Relaxed structures: P21 Te2O5(001) on Fm-3m Li2Se(110)

4 cells of Te2O5(001) on 4 of Li2Se(110), with [1-10] along [1-1-2]; the film is strained by +2.8% and −3.0% in the plane and −0.5% along its normal. The learned potential PET-MAD placed the film on the substrate, for up to three pairs of terminations. DFT then relaxed up to 6 Å on each side of the interface, with the rest of the substrate held and the rest of the film rigid, and the same atoms of each slab alone.

The interface (72 Li, 120 O, 36 Se and 48 Te atoms), relaxed in r2SCAN+rVV10:
276
Lattice="4.2101 5.9539 0 -12.6302 5.9539 0 0 0 56" pbc="T T F"
Se -12.627 5.953 7.437
Se -8.417 5.953 7.437
Se -4.207 5.953 7.437
Se 0.004 5.953 7.437
Li -2.103 1.322 7.542
Li -6.311 4.629 7.535
Li -2.101 4.629 7.535
Li 2.109 4.629 7.535
Li -10.523 7.276 7.542
Li -6.313 7.276 7.542
Li -2.103 7.276 7.542
Li -6.311 10.583 7.535
Li 0 1.465 9.52
Se -6.312 2.977 9.481
Se -2.102 2.977 9.481
Li -8.42 4.489 9.524
Li -4.21 4.489 9.524
Li 0 4.489 9.524
Li -8.421 7.419 9.52
Li -4.211 7.419 9.52
Li 0 7.419 9.52
Se -10.522 8.931 9.481
Se -6.312 8.931 9.481
Li -8.42 10.443 9.524
Se 0.001 0 11.633
Li -2.105 1.487 11.617
Li -6.311 4.47 11.617
Li -2.101 4.47 11.617
Li 2.109 4.47 11.617
Se -8.419 5.954 11.633
Se -4.209 5.954 11.633
Se 0.001 5.954 11.633
Li -10.525 7.441 11.617
Li -6.315 7.441 11.617
Li -2.105 7.441 11.617
Li -6.311 10.424 11.617
Li 0 1.488 13.711
Se -6.315 2.977 13.711
Se -2.105 2.977 13.711
Se 2.105 2.977 13.711
Li -8.42 4.465 13.711
Li -4.21 4.465 13.711
Li 0 4.465 13.711
Li -8.42 7.442 13.711
Li -4.21 7.442 13.711
Li 0 7.442 13.711
Se -6.315 8.931 13.711
Li -8.42 10.419 13.711
Se 0 0 15.816
Li -2.105 1.488 15.816
Li -6.315 4.465 15.816
Li -2.105 4.465 15.816
Li 2.105 4.465 15.816
Se -8.42 5.954 15.816
Se -4.21 5.954 15.816
Se 0 5.954 15.816
Li -10.525 7.442 15.816
Li -6.315 7.442 15.816
Li -2.105 7.442 15.816
Li -6.315 10.419 15.816
Li 0 1.488 17.922
Se -6.315 2.977 17.922
Se -2.105 2.977 17.922
Se 2.105 2.977 17.922
Li -8.42 4.465 17.922
Li -4.21 4.465 17.922
Li 0 4.465 17.922
Li -8.42 7.442 17.922
Li -4.21 7.442 17.922
Li 0 7.442 17.922
Se -6.315 8.931 17.922
Li -8.42 10.419 17.922
Li -6.332 4.546 19.948
Li -2.086 1.502 20.031
Li -2.055 4.502 20.028
Se -8.434 5.967 20.046
Se -4.186 5.967 19.986
Li -10.519 7.415 20.048
Li -6.349 7.457 20.004
Li -2.096 7.467 19.995
Li -6.324 10.427 20.02
Li 2.102 4.404 20.081
Se 4.179 5.922 20.081
Se 0.032 5.985 20.103
Se -6.347 3.14 21.97
Li -4.264 7.48 21.981
Se -6.334 8.943 22.042
Li 0.014 1.529 22.055
Li -4.149 4.596 22.141
Li -0.015 7.679 22.055
Se -2.027 3.097 22.152
Li -8.508 4.499 22.193
Se -10.539 8.791 22.178
Li -8.46 10.29 22.248
Li 0.183 4.514 22.31
Li -8.378 7.404 22.252
Li -2.296 7.709 23.898
Li -2.076 1.6 24.092
Li -5.704 8.183 24.233
Li -6.067 4.318 24.254
Se -4.152 6.058 24.267
Li -1.796 4.616 24.4
Se -0.066 6.561 24.359
Se 3.343 5.389 24.493
Se -8.615 5.878 24.532
Li -10.307 7.885 24.635
O -0.352 3.588 25.248
O -1.988 8.866 25.431
Li 1.114 4.825 25.853
O -6.384 8.139 25.911
O -11.451 7.267 26.124
Te -7.453 11.313 26.312
Te -6.688 6.375 26.398
Te -1.589 7.454 26.535
Te -0.53 2.487 26.716
Li -4.952 8.65 27.172
O 0.823 3.66 27.642
O 3.578 5.305 27.633
O -4.426 2.355 27.705
O -1.828 3.774 27.665
O -8.102 6.72 27.737
O -2.982 8.253 27.781
O -5.416 6.997 27.97
O -10.633 5.662 28.056
O 1.754 6.856 28.629
O -3.518 5.436 28.7
O -0.863 6.047 28.694
O -9.809 8.391 28.672
O -4.608 9.867 28.712
O 0.147 1.589 28.771
O -6.15 4.626 28.782
O -7.182 9.124 28.751
Te -1.978 4.562 29.347
Te 3.299 6.027 29.394
Te -8.242 7.594 29.407
Te -3.018 9.089 29.448
Te 1.226 3.073 29.471
Te 0.149 7.546 29.459
Te -5.086 6.112 29.575
Te -6.157 10.608 29.589
O -3.068 3.127 30.092
O 2.168 4.637 30.073
O -0.396 3.834 30.185
O -9.28 6.153 30.246
O -1.449 8.318 30.243
O -6.705 6.882 30.342
O -4.065 7.645 30.26
O -7.813 11.3 30.355
O -1.106 1.075 31.028
O -2.121 5.502 31.019
O -8.45 8.585 31.042
O 1.428 2.262 31.148
O -7.411 4.109 31.069
O 0.374 6.707 31.129
O -4.859 5.242 31.224
O -5.916 9.755 31.24
Te 0.277 1.062 32.397
Te -6.038 4.039 32.397
Te -0.776 5.527 32.397
Te -7.091 8.504 32.397
O -0.419 2.627 33.206
O -6.734 5.604 33.206
O -1.472 7.092 33.206
O -7.787 10.069 33.206
O -2.372 4.534 33.374
O 2.891 6.023 33.374
O -8.687 7.511 33.374
O -3.424 9 33.374
Te -2.243 2.821 34.148
Te 3.02 4.31 34.148
Te -8.558 5.798 34.148
Te -3.296 7.287 34.148
O -3.832 3.316 35.369
O 1.431 4.804 35.369
O -10.147 6.293 35.369
O -4.884 7.781 35.369
O -1.179 3.565 35.556
O -7.495 6.542 35.556
O -2.232 8.03 35.556
O -8.547 11.007 35.556
O 0.711 1.974 36.321
O -5.604 4.951 36.321
O -0.341 6.439 36.321
O -6.656 9.416 36.321
O -1.921 1.226 36.378
O -8.236 4.203 36.378
O -2.974 5.691 36.378
O -9.289 8.668 36.378
Te -4.035 4.143 37.016
Te 1.227 5.631 37.016
Te -10.35 7.12 37.016
Te -5.088 8.608 37.016
Te -0.84 2.65 37.2
Te -7.155 5.627 37.2
Te -1.893 7.115 37.2
Te -8.208 10.092 37.2
O -5.111 2.707 37.801
O 0.151 4.195 37.801
O -11.426 5.684 37.801
O -6.164 7.172 37.801
O -2.463 3.436 37.934
O 2.799 4.925 37.934
O -8.779 6.413 37.934
O -3.516 7.902 37.934
O -4.223 5.124 38.664
O 1.04 6.612 38.664
O -10.538 8.101 38.664
O -5.276 9.589 38.664
O -0.581 1.743 38.818
O -6.896 4.72 38.818
O -1.634 6.209 38.818
O -7.949 9.186 38.818
Te -2.803 4.954 39.983
Te 2.46 6.442 39.983
Te -9.118 7.931 39.983
Te -3.855 9.419 39.983
O -2.446 2.053 40.792
O -8.761 5.03 40.792
O -3.499 6.519 40.792
O -9.814 9.496 40.792
O -4.399 3.961 40.96
O 0.864 5.449 40.96
O -10.714 6.938 40.96
O -5.451 8.427 40.96
Te -4.27 2.248 41.734
Te 0.993 3.736 41.734
Te -10.585 5.225 41.734
Te -5.322 6.713 41.734
O -0.596 4.231 42.955
O -6.911 7.208 42.955
O -1.649 8.696 42.955
O -7.964 11.673 42.955
O -3.169 3.001 43.127
O 2.093 4.49 43.127
O -9.484 5.978 43.127
O -4.222 7.467 43.127
O -1.311 1.382 43.92
O -7.626 4.359 43.92
O -2.363 5.847 43.92
O -8.678 8.824 43.92
O 1.322 2.137 43.983
O -4.993 5.114 43.983
O 0.269 6.602 43.983
O -6.046 9.579 43.983
Te 0.273 0.58 44.639
Te -6.042 3.557 44.639
Te -0.779 5.045 44.639
Te -7.094 8.022 44.639
Te -2.863 2.091 44.788
Te 2.4 3.58 44.788
Te -9.178 5.068 44.788
Te -3.915 6.557 44.788
O -1.857 3.61 45.43
O 3.405 5.098 45.43
O -8.172 6.587 45.43
O -2.91 8.075 45.43
O -4.468 2.864 45.547
O 0.795 4.352 45.547
O -10.783 5.841 45.547
O -5.52 7.329 45.547
O 0.016 1.516 46.312
O -6.299 4.493 46.312
O -1.036 5.981 46.312
O -7.352 8.958 46.312
O -3.671 5.695 46.469
O 1.592 7.184 46.469
O -9.986 8.672 46.469
O -4.723 10.161 46.469
Te -4.915 4.739 47.671
Te 0.348 6.227 47.671
Te -11.23 7.716 47.671
Te -5.967 9.204 47.671
O 0.598 3.128 48.514
O -5.717 6.105 48.514
O -0.454 7.593 48.514
O -6.77 10.57 48.514

The strained slab of P21 Te2O5(001) alone (120 O and 48 Te atoms), relaxed in r2SCAN+rVV10:
168
Lattice="4.2101 5.9539 0 -12.6302 5.9539 0 0 0 36" pbc="T T F"
O -5.575 3.675 6.619
O -0.312 5.16 6.616
O -11.89 6.651 6.619
O -6.626 8.137 6.616
Te -0.346 3.572 7.429
Te -6.66 6.549 7.43
Te -1.399 8.04 7.43
Te -7.714 11.016 7.429
O -1.817 3.787 8.697
O 3.446 5.274 8.698
O -8.132 6.764 8.697
O -2.87 8.251 8.698
O -4.333 2.564 8.812
O 0.929 4.051 8.812
O -10.649 5.539 8.812
O -5.385 7.029 8.812
O -3.57 5.433 9.639
O 1.693 6.922 9.64
O -9.885 8.411 9.64
O -4.622 9.899 9.64
O 0.107 1.707 9.681
O -6.208 4.684 9.681
O -0.945 6.172 9.681
O -7.261 9.149 9.681
Te -2.004 4.663 10.362
Te 3.258 6.151 10.362
Te -8.32 7.64 10.363
Te -3.057 9.128 10.363
Te 1.181 3.156 10.486
Te -5.134 6.133 10.486
Te 0.129 7.622 10.486
Te -6.186 10.599 10.486
O -3.051 3.203 11.123
O 2.212 4.69 11.123
O -9.365 6.178 11.123
O -4.104 7.668 11.123
O -0.429 3.954 11.225
O -6.744 6.931 11.225
O -1.481 8.42 11.225
O -7.797 11.396 11.225
O -1.125 1.158 12.011
O -7.441 4.136 12.011
O -2.178 5.623 12.011
O -8.493 8.6 12.011
O 1.396 2.328 12.154
O -4.919 5.304 12.154
O 0.343 6.793 12.154
O -5.971 9.769 12.154
Te 0.242 1.117 13.366
Te -6.074 4.094 13.366
Te -0.811 5.582 13.366
Te -7.126 8.559 13.366
O -0.455 2.682 14.176
O -6.77 5.659 14.176
O -1.507 7.147 14.176
O -7.822 10.124 14.176
O -2.407 4.589 14.344
O 2.856 6.078 14.344
O -8.722 7.566 14.344
O -3.459 9.055 14.344
Te -2.278 2.876 15.118
Te 2.984 4.365 15.118
Te -8.594 5.853 15.118
Te -3.331 7.342 15.118
O -3.867 3.371 16.339
O 1.395 4.859 16.339
O -10.182 6.348 16.339
O -4.92 7.836 16.339
O -1.215 3.62 16.526
O -7.53 6.597 16.526
O -2.267 8.085 16.526
O -8.582 11.062 16.526
O -1.957 1.281 17.347
O 0.676 2.029 17.291
O -8.272 4.258 17.347
O -5.639 5.006 17.291
O -3.009 5.746 17.347
O -0.377 6.494 17.291
O -9.324 8.723 17.347
O -6.692 9.471 17.291
Te -4.071 4.198 17.986
Te 1.192 5.686 17.986
Te -10.386 7.175 17.986
Te -5.123 8.663 17.986
Te -0.876 2.705 18.17
Te -7.191 5.682 18.17
Te -1.928 7.17 18.17
Te -8.243 10.147 18.17
O -5.147 2.762 18.771
O 0.116 4.25 18.771
O -11.462 5.739 18.771
O -6.199 7.227 18.771
O -2.499 3.491 18.904
O 2.764 4.98 18.904
O -8.814 6.468 18.904
O -3.552 7.957 18.904
O -4.258 5.179 19.634
O 1.004 6.667 19.634
O -10.574 8.156 19.634
O -5.311 9.644 19.634
O -0.616 1.798 19.788
O -6.931 4.775 19.788
O -1.669 6.264 19.788
O -7.984 9.241 19.788
Te -2.838 5.009 20.952
Te 2.425 6.498 20.952
Te -9.153 7.986 20.952
Te -3.89 9.474 20.952
O -2.482 2.108 21.762
O -8.797 5.085 21.762
O -3.534 6.574 21.762
O -9.849 9.551 21.762
O -4.434 4.016 21.93
O 0.829 5.505 21.93
O -10.749 6.993 21.93
O -5.486 8.482 21.93
Te -4.305 2.303 22.704
Te 0.957 3.791 22.704
Te -10.62 5.28 22.704
Te -5.358 6.768 22.704
O -5.894 2.797 23.924
O -0.632 4.286 23.924
O -12.209 5.774 23.924
O -6.947 7.263 23.924
O -3.205 3.056 24.097
O 2.058 4.545 24.097
O -9.52 6.033 24.097
O -4.257 7.522 24.097
O -1.346 1.437 24.89
O -7.661 4.414 24.89
O -2.399 5.902 24.89
O -8.714 8.879 24.89
O 1.286 2.192 24.953
O -5.029 5.169 24.953
O 0.234 6.658 24.953
O -6.081 9.635 24.953
Te 0.238 0.635 25.609
Te -6.077 3.612 25.609
Te -0.815 5.1 25.609
Te -7.13 8.077 25.609
Te -2.898 2.147 25.758
Te 2.365 3.635 25.758
Te -9.213 5.123 25.758
Te -3.95 6.612 25.758
O -1.893 3.665 26.399
O 3.37 5.153 26.399
O -8.208 6.642 26.399
O -2.945 8.13 26.399
O -4.503 2.919 26.517
O 0.759 4.407 26.517
O -10.818 5.896 26.517
O -5.556 7.385 26.517
O -0.019 1.571 27.282
O -6.335 4.548 27.282
O -1.072 6.036 27.282
O -7.387 9.013 27.282
O -2.654 1.285 27.439
O -8.969 4.262 27.439
O -3.706 5.75 27.439
O -10.021 8.727 27.439
Te -4.95 4.794 28.641
Te 0.312 6.282 28.641
Te -11.265 7.771 28.641
Te -6.003 9.259 28.641
O 0.563 3.183 29.484
O -5.753 6.16 29.484
O -0.49 7.648 29.484
O -6.805 10.625 29.484
